Relaxed structures: In(101) on N-ended TaN(10−12) (tungsten carbide structure)

The metal film is strained to fit the substrate, and the learned potential PET-MAD placed it. DFT then relaxed the substrate's upper half and the film's two nearest planes, with the rest of the film rigid.

The strained film alone (44 In atoms), relaxed in r2SCAN+rVV10:
44
Lattice="-2.6294 5.2366 0 -16.9581 -5.2366 0 0 0 29.2467" pbc="T T F"
In -8.872 -0.494 15.626
In -14.487 -0.009 15.611
In -6.038 0.931 15.641
In -3.19 2.356 15.628
In -8.771 2.822 15.607
In -14.586 -3.317 15.656
In -11.755 -1.946 15.653
In -17.333 -1.43 15.685
In -3.315 -0.957 15.682
In -0.449 0.447 15.66
In -11.629 1.413 15.711
In -12.658 -3.636 18.383
In -9.832 -2.176 18.362
In -15.41 -1.71 18.383
In -6.969 -0.8 18.355
In -12.573 -0.3 18.383
In -18.15 0.206 18.398
In -4.142 0.648 18.362
In -9.708 1.132 18.373
In -1.315 2.078 18.391
In -6.862 2.538 18.375
In -4.025 3.984 18.357
In -16.639 -2.95 21.114
In -8.214 -1.998 21.114
In -13.795 -1.522 21.114
In -5.369 -0.57 21.114
In -10.95 -0.094 21.114
In -16.532 0.382 21.114
In -2.525 0.858 21.114
In -8.106 1.334 21.114
In -13.687 1.81 21.114
In -5.262 2.762 21.114
In -2.418 4.19 21.114
In -14.693 -3.279 23.813
In -11.849 -1.85 23.813
In -17.43 -1.374 23.813
In -3.424 -0.898 23.813
In -9.005 -0.422 23.813
In -14.586 0.054 23.813
In -0.58 0.53 23.813
In -6.161 1.006 23.813
In -11.742 1.482 23.813
In -3.316 2.434 23.813
In -8.897 2.91 23.813

The substrate's slab alone (42 N and 42 Ta atoms), relaxed in r2SCAN+rVV10:
84
Lattice="-2.6294 5.2366 0 -16.9581 -5.2366 0 0 0 29.2467" pbc="T T F"
Ta -16.851 -5.185 5.5
Ta -18.166 -2.566 5.5
Ta -11.637 -2.566 5.5
Ta -12.951 0.052 5.5
Ta -6.422 0.052 5.5
Ta -7.737 2.67 5.5
N -16.203 -3.218 6.297
N -17.518 -0.6 6.297
N -10.989 -0.6 6.297
N -4.459 -0.6 6.297
N -12.303 2.019 6.297
N -5.774 2.019 6.297
Ta -14.235 -2.23 6.587
Ta -7.705 -2.23 6.587
Ta -15.549 0.389 6.587
Ta -9.02 0.389 6.587
Ta -2.491 0.389 6.587
Ta -3.806 3.007 6.587
N -12.274 -2.886 7.479
N -13.589 -0.267 7.479
N -7.06 -0.267 7.479
N -8.375 2.351 7.479
N -1.846 2.351 7.479
N -3.16 4.969 7.479
Ta -15.545 -4.527 7.897
Ta -16.86 -1.909 7.897
Ta -10.331 -1.909 7.897
Ta -11.645 0.71 7.897
Ta -5.116 0.71 7.897
Ta -6.431 3.328 7.897
N -14.911 -2.569 8.696
N -8.381 -2.569 8.696
N -16.225 0.049 8.696
N -9.696 0.049 8.696
N -3.167 0.049 8.696
N -4.482 2.667 8.696
Ta -12.97 -1.595 9.161
Ta -6.441 -1.595 9.161
Ta -14.284 1.024 9.161
Ta -7.755 1.024 9.161
Ta -1.226 1.024 9.161
Ta -2.541 3.642 9.161
N -16.244 -4.878 10.015
N -17.559 -2.26 10.015
N -11.03 -2.26 10.015
N -12.345 0.358 10.015
N -5.816 0.358 10.015
N -7.13 2.977 10.015
Ta -14.3 -3.902 10.378
Ta -15.615 -1.283 10.378
Ta -9.085 -1.283 10.378
Ta -10.4 1.335 10.378
Ta -3.871 1.335 10.378
Ta -5.186 3.953 10.378
N -13.675 -1.949 11.142
N -7.146 -1.949 11.142
N -14.99 0.67 11.142
N -8.461 0.67 11.142
N -1.931 0.67 11.142
N -3.246 3.288 11.142
Ta -16.89 -3.563 11.765
Ta -18.205 -0.945 11.765
Ta -11.676 -0.945 11.765
Ta -5.146 -0.945 11.765
Ta -12.99 1.673 11.765
Ta -6.461 1.673 11.765
N -14.968 -4.237 12.373
N -16.283 -1.619 12.373
N -9.754 -1.619 12.373
N -11.068 0.999 12.373
N -4.539 0.999 12.373
N -5.854 3.618 12.373
Ta -13.1 -3.299 12.884
Ta -14.414 -0.68 12.884
Ta -7.885 -0.68 12.884
Ta -9.2 1.938 12.884
Ta -2.671 1.938 12.884
Ta -3.985 4.556 12.884
N -12.889 -1.554 13.647
N -6.36 -1.554 13.647
N -14.204 1.065 13.647
N -7.675 1.064 13.647
N -1.145 1.065 13.647
N -2.46 3.683 13.647

The strained film alone (44 In atoms), relaxed in r2SCAN+rVV10:
44
Lattice="-2.6294 5.2366 0 -16.9581 -5.2366 0 0 0 29.2467" pbc="T T F"
In -14.951 -3.102 15.903
In -12.106 -1.674 15.903
In -17.687 -1.198 15.903
In -3.681 -0.722 15.902
In -9.262 -0.246 15.903
In -14.843 0.23 15.902
In -0.837 0.706 15.903
In -6.418 1.182 15.902
In -11.999 1.658 15.902
In -3.573 2.61 15.902
In -9.155 3.087 15.903
In -15.839 -4.88 18.635
In -12.995 -3.452 18.635
In -10.151 -2.024 18.635
In -15.732 -1.548 18.635
In -7.306 -0.596 18.635
In -12.887 -0.12 18.635
In -4.462 0.832 18.635
In -10.043 1.308 18.635
In -1.618 2.261 18.635
In -7.199 2.737 18.635
In -4.355 4.165 18.635
In -16.683 -3.225 21.313
In -8.258 -2.273 21.313
In -13.839 -1.797 21.313
In -5.413 -0.844 21.313
In -10.994 -0.368 21.313
In -16.575 0.108 21.313
In -2.569 0.584 21.313
In -8.15 1.06 21.313
In -13.731 1.536 21.313
In -5.306 2.488 21.313
In -2.462 3.916 21.313
In -14.737 -3.553 24.012
In -11.893 -2.125 24.012
In -17.474 -1.649 24.012
In -9.049 -0.697 24.012
In -14.63 -0.221 24.012
In -0.623 0.255 24.012
In -6.205 0.731 24.012
In -11.786 1.208 24.012
In -3.36 2.16 24.012
In -8.941 2.636 24.012
In -6.097 4.064 24.012
